Relaxed surfaces of Pd2Hf (I4/mmm)

Miller indices refer to the conventional cell with roughly a = 3.4 Å, c = 8.7 Å. A slab's termination, or an adsorbate's site, needn't be the most stable one. Unless it was free, the lattice is the bulk crystal's, which may come from another functional.

A (001) slab (2 Hf and 4 Pd atoms), relaxed in RPBE:
6
Lattice="3.4586 0 0 0 3.4586 0 0 0 22.275" pbc="T T F"
Pd 0 0 7.523
Hf 1.729 1.729 8.991
Pd 0 0 10.384
Pd 1.729 1.729 11.891
Hf 0 0 13.284
Pd 1.729 1.729 14.752

A (001) slab with H added as an adsorbate (1 H, 8 Hf and 16 Pd atoms), relaxed in RPBE with the first 12 atoms held:
25
Lattice="6.9172 0 0 0 6.9172 0 0 0 22.275" pbc="T T F"
Pd 0 0 6.273
Pd 3.459 0 6.273
Pd 0 3.459 6.273
Pd 3.459 3.459 6.273
Hf 1.729 1.729 7.741
Hf 5.188 1.729 7.741
Hf 1.729 5.188 7.741
Hf 5.188 5.188 7.741
Pd 0 0 9.134
Pd 3.459 0 9.134
Pd 0 3.459 9.134
Pd 3.459 3.459 9.134
Pd 1.723 1.719 10.649
Pd 5.195 1.719 10.649
Pd 1.741 5.195 10.639
Pd 5.176 5.195 10.639
Hf 3.459 0.019 12.048
Hf 0 3.45 12.017
Hf 3.459 3.45 12.035
Hf 0 6.885 12.06
Pd 1.618 1.71 13.491
Pd 5.299 1.71 13.491
Pd 1.793 5.143 13.505
Pd 5.124 5.143 13.505
H 0 0.893 14.109

A (001) slab with H added as an adsorbate (1 H, 8 Hf and 16 Pd atoms), relaxed in RPBE with the first 12 atoms held:
25
Lattice="6.9172 0 0 0 6.9172 0 0 0 22.275" pbc="T T F"
Pd 0 0 6.273
Pd 3.459 0 6.273
Pd 0 3.459 6.273
Pd 3.459 3.459 6.273
Hf 1.729 1.729 7.741
Hf 5.188 1.729 7.741
Hf 1.729 5.188 7.741
Hf 5.188 5.188 7.741
Pd 0 0 9.134
Pd 3.459 0 9.134
Pd 0 3.459 9.134
Pd 3.459 3.459 9.134
Pd 1.701 1.729 10.649
Pd 5.216 1.729 10.649
Pd 1.681 5.188 10.651
Pd 5.236 5.188 10.651
Hf 3.459 3.466 11.978
Hf 3.459 6.91 11.978
Hf 0 0.025 12.105
Hf 0 3.434 12.105
Pd 1.897 1.729 13.516
Pd 5.02 1.729 13.516
Pd 1.813 5.188 13.506
Pd 5.104 5.188 13.506
H 0 1.729 13.693

A (001) slab with H added as an adsorbate (1 H, 8 Hf and 16 Pd atoms), relaxed in RPBE with the first 12 atoms held:
25
Lattice="6.9172 0 0 0 6.9172 0 0 0 22.275" pbc="T T F"
Pd 0 0 6.273
Pd 3.459 0 6.273
Pd 0 3.459 6.273
Pd 3.459 3.459 6.273
Hf 1.729 1.729 7.741
Hf 5.188 1.729 7.741
Hf 1.729 5.188 7.741
Hf 5.188 5.188 7.741
Pd 0 0 9.134
Pd 3.459 0 9.134
Pd 0 3.459 9.134
Pd 3.459 3.459 9.134
Pd 1.736 1.736 10.65
Pd 5.181 1.741 10.642
Pd 1.741 5.181 10.642
Pd 5.17 5.17 10.638
Hf 3.449 0.009 12.031
Hf 0.009 3.449 12.031
Hf 6.897 6.897 12.028
Hf 3.459 3.459 12.084
Pd 1.639 1.639 13.484
Pd 5.236 1.72 13.491
Pd 1.72 5.236 13.491
Pd 5.165 5.165 13.505
H 0.396 0.396 14.09

A (001) slab with H added as an adsorbate (1 H, 8 Hf and 16 Pd atoms), relaxed in RPBE with the first 12 atoms held:
25
Lattice="6.9172 0 0 0 6.9172 0 0 0 22.275" pbc="T T F"
Pd 0 0 6.273
Pd 3.459 0 6.273
Pd 0 3.459 6.273
Pd 3.459 3.459 6.273
Hf 1.729 1.729 7.741
Hf 5.188 1.729 7.741
Hf 1.729 5.188 7.741
Hf 5.188 5.188 7.741
Pd 0 0 9.134
Pd 3.459 0 9.134
Pd 0 3.459 9.134
Pd 3.459 3.459 9.134
Pd 1.747 1.747 10.647
Pd 5.17 1.747 10.647
Pd 1.747 5.17 10.647
Pd 5.17 5.17 10.647
Hf 0 0 12.003
Hf 3.459 0 12.026
Hf 0 3.459 12.026
Hf 3.459 3.459 12.131
Pd 1.681 1.681 13.498
Pd 5.236 1.681 13.498
Pd 1.681 5.236 13.498
Pd 5.236 5.236 13.498
H 0 0 14.056

A (001) slab with CO added as an adsorbate (1 C, 8 Hf, 1 O and 16 Pd atoms), relaxed in RPBE with the first 12 atoms held:
26
Lattice="6.9172 0 0 0 6.9172 0 0 0 22.275" pbc="T T F"
Pd 0 0 6.273
Pd 3.459 0 6.273
Pd 0 3.459 6.273
Pd 3.459 3.459 6.273
Hf 1.729 1.729 7.741
Hf 5.188 1.729 7.741
Hf 1.729 5.188 7.741
Hf 5.188 5.188 7.741
Pd 0 0 9.134
Pd 3.459 0 9.134
Pd 0 3.459 9.134
Pd 3.459 3.459 9.134
Pd 1.699 1.699 10.652
Pd 5.218 1.699 10.652
Pd 1.7 5.218 10.652
Pd 5.217 5.218 10.652
Hf 3.459 0.001 12.032
Hf 0 3.46 12.032
Hf 3.459 3.458 11.95
Hf 0 6.915 12.223
Pd 1.838 1.835 13.503
Pd 5.08 1.835 13.503
Pd 1.836 5.076 13.502
Pd 5.081 5.076 13.502
C 0 0.003 14.501
O 0 0.004 15.678
